Relaxed structures: Fm-3m Ag(100) on I4/mmm Ba2SnO4(001)

2 cells of Ag(100) on 1 of Ba2SnO4(001), with [010] along [010]; the film is strained by +1.5% and +1.5% in the plane and −2.1% along its normal. The learned potential PET-MAD placed the film on the substrate, for up to three pairs of terminations. DFT then relaxed up to 6 Å on each side of the interface, with the rest of the substrate held and the rest of the film rigid, and the same atoms of each slab alone.

The interface (Ag12Ba6O12Sn3), relaxed in r2SCAN+rVV10:
33
Lattice="4.1438 0 0 0 4.1438 0 0 0 43.2" pbc="T T F"
O 4.139 0.004 6.564
Ba 2.072 2.072 6.661
O 2.069 0.001 8.605
Sn 4.14 0.001 8.603
O 4.142 2.074 8.606
Ba 2.067 2.071 10.548
O 4.143 0.005 10.672
O 2.072 2.072 13.168
Ba 0 0 13.293
O 2.072 0 15.239
O 0 2.072 15.239
Sn 2.072 2.072 15.239
Ba 0 0 17.186
O 2.072 2.072 17.31
O 0.005 0.003 19.81
Ba 2.075 2.073 19.928
Sn 0.005 0.002 21.879
O 2.077 0.002 21.871
O 0.005 2.074 21.871
Ba 2.076 2.074 23.797
O 0.005 0.003 23.94
Ag 0.007 0.018 26.485
Ag 2.08 2.091 26.913
Ag 2.08 0.02 28.719
Ag 0.008 2.091 28.719
Ag 0.009 0.019 30.697
Ag 2.081 2.092 30.701
Ag 2.081 0.02 32.703
Ag 0.009 2.092 32.703
Ag 0.006 0.018 34.712
Ag 2.078 2.09 34.712
Ag 2.077 0.02 36.673
Ag 0.005 2.092 36.673

The strained slab of Fm-3m Ag(100) alone (Ag12), relaxed in r2SCAN+rVV10:
12
Lattice="4.1438 0 0 0 4.1438 0 0 0 23.04" pbc="T T F"
Ag 0.011 0.026 6.57
Ag 2.083 2.098 6.57
Ag 2.083 0.025 8.538
Ag 0.012 2.097 8.538
Ag 0.013 0.025 10.516
Ag 2.084 2.097 10.516
Ag 2.085 0.025 12.52
Ag 0.014 2.097 12.52
Ag 0.01 0.023 14.529
Ag 2.082 2.095 14.529
Ag 2.081 0.025 16.489
Ag 0.009 2.097 16.489
